Relaxed point defects in GaS (C2/m)

Each is one defect in a periodic cell, named by the atoms that it adds and removes. Nearby atoms may have rearranged, and its site needn't be the most stable one. Unless it was free, the lattice is the bulk crystal's, which may come from another functional.

S in place of one Ga atom (Ga23S25, charge -5), loosely relaxed in r2SCAN+rVV10:
48
Lattice="-7.9993 5.3698 -0.1372 -2.427 3.5799 9.0771 7.9993 8.9497 0.1372" pbc="T T T"
Ga -2.212 10.786 0.534
Ga -2.383 3.538 0.611
Ga -2.493 7.21 0.729
Ga 5.384 8.86 0.726
S 3.704 5.384 1.203
S -1.33 1.648 1.407
S -5.881 5.282 1.546
S -1.214 5.371 1.486
S 1.439 7.521 1.493
S -1.175 12.581 1.495
S 1.571 3.139 1.616
S -1.26 9.005 1.584
S 2.064 10.77 1.7
Ga -4.436 3.531 1.8
Ga -4.629 7.223 1.849
Ga 3.247 8.743 1.876
Ga -1.984 5.284 3.731
Ga -2.103 12.525 3.724
Ga -2.082 8.975 3.815
S -3.522 3.521 3.924
Ga 5.926 10.407 3.874
S -3.532 7.105 3.963
S 4.164 8.768 3.981
S -3.343 10.747 4.277
S -6.147 9.247 4.935
S 1.103 10.837 5.096
S 1.271 7.163 5.155
S 1.143 14.602 5.2
Ga -0.13 5.098 5.318
Ga -8.484 7.674 5.302
Ga -0.352 12.829 5.346
Ga -0.251 8.892 5.371
Ga -5.838 8.974 7.138
Ga 1.944 10.776 7.237
Ga -5.937 12.499 7.183
S -4.466 14.357 7.302
Ga 2.01 14.431 7.327
S -1.075 5.319 7.447
S -4.373 7.156 7.421
S -1.187 12.606 7.473
S 3.419 12.551 7.505
S -1.182 8.878 7.553
S -4.394 10.779 7.582
S -1.379 16.123 7.769
Ga -8.006 8.903 8.286
Ga -0.114 14.348 8.467
Ga 0.095 7.256 8.706
Ga 0.111 10.437 8.738

S in place of one Ga atom (Ga23S25, charge +2, atomic moments summing to 0.7 μB), loosely relaxed in r2SCAN+rVV10:
48
Lattice="-7.9993 5.3698 -0.1372 -2.427 3.5799 9.0771 7.9993 8.9497 0.1372" pbc="T T T"
Ga -2.328 3.59 0.606
Ga -2.523 7.078 0.56
Ga 5.574 9 0.678
S -2.535 10.743 0.85
S -1.139 1.742 1.493
S -6.005 5.333 1.536
S -1.173 5.449 1.539
S 2.096 7.173 1.625
S -1.448 9.142 1.587
S 2.031 10.767 1.648
S -1.386 12.341 1.579
S 2.076 3.616 1.656
Ga -4.462 3.587 1.759
Ga -4.566 7.115 1.823
Ga 3.481 9.009 1.891
Ga 3.346 5.391 2.251
Ga -2.108 5.362 3.728
Ga 5.956 10.768 3.83
S -3.588 3.562 3.921
Ga -2.22 8.919 3.895
Ga -2.158 12.558 3.885
S -3.676 7.12 3.965
S 4.383 8.995 4.019
S -3.661 10.763 4.129
S -6.801 8.947 5.007
S 1.146 7.128 5.094
S 1.143 10.746 5.062
S 1.222 14.321 5.133
Ga -8.291 7.152 5.235
Ga -0.332 5.343 5.39
Ga -0.301 8.933 5.376
Ga -0.269 12.558 5.408
S 3.679 8.918 6.936
Ga -5.791 12.573 7.049
Ga 2.22 10.655 7.148
Ga -5.884 8.919 7.155
Ga 2.145 14.335 7.282
S -4.369 7.159 7.39
S -4.407 10.725 7.413
S 3.61 12.505 7.511
S -1.143 5.402 7.605
S -1.175 8.945 7.566
S -1.125 12.49 7.596
S -1.222 16.1 7.55
Ga -8.003 8.928 8.323
Ga 0.091 7.2 8.418
Ga 0.113 10.69 8.387
Ga 0.025 14.346 8.438

S in place of one Ga atom (Ga23S25, charge -2, atomic moments summing to 0.7 μB), relaxed in r2SCAN+rVV10:
48
Lattice="-7.9993 5.3698 -0.1372 -2.427 3.5799 9.0771 7.9993 8.9497 0.1372" pbc="T T T"
Ga -2.334 3.592 0.614
Ga -2.278 10.776 0.591
Ga -2.48 7.176 0.66
Ga 5.522 8.893 0.754
S 3.575 5.408 1.223
S -1.236 1.728 1.479
S -5.951 5.3 1.532
S -1.171 5.413 1.501
S -1.246 8.971 1.523
S -1.159 12.549 1.51
S 1.661 3.233 1.674
Ga -4.439 3.594 1.738
S 1.686 7.518 1.661
S 2.075 10.814 1.662
Ga -4.609 7.201 1.799
Ga 3.415 8.908 1.92
Ga -2.059 5.401 3.699
Ga -2.072 12.495 3.747
Ga -2.098 8.991 3.771
Ga 5.922 10.71 3.826
S -3.545 3.583 3.912
S -3.593 7.159 3.937
S 4.414 8.944 4.054
S -3.396 10.754 4.213
S -6.782 8.948 5.021
S 1.173 10.735 5.14
S 1.238 7.132 5.185
Ga -8.282 7.16 5.212
S 1.264 14.355 5.155
Ga -0.296 5.366 5.374
Ga -0.296 8.898 5.375
Ga -0.289 12.587 5.361
Ga -5.927 8.937 7.205
Ga -5.973 12.494 7.23
Ga 2.014 10.738 7.308
Ga 2.097 14.332 7.336
S -4.412 7.161 7.4
S -4.484 14.309 7.36
S -1.22 5.355 7.507
S -4.468 10.724 7.464
S 3.531 12.507 7.54
S -1.2 12.56 7.506
S -1.234 16.103 7.527
S -1.233 8.948 7.563
Ga -8.068 8.968 8.309
Ga -0.042 14.309 8.441
Ga -0.005 10.642 8.622
Ga -0.009 7.276 8.662
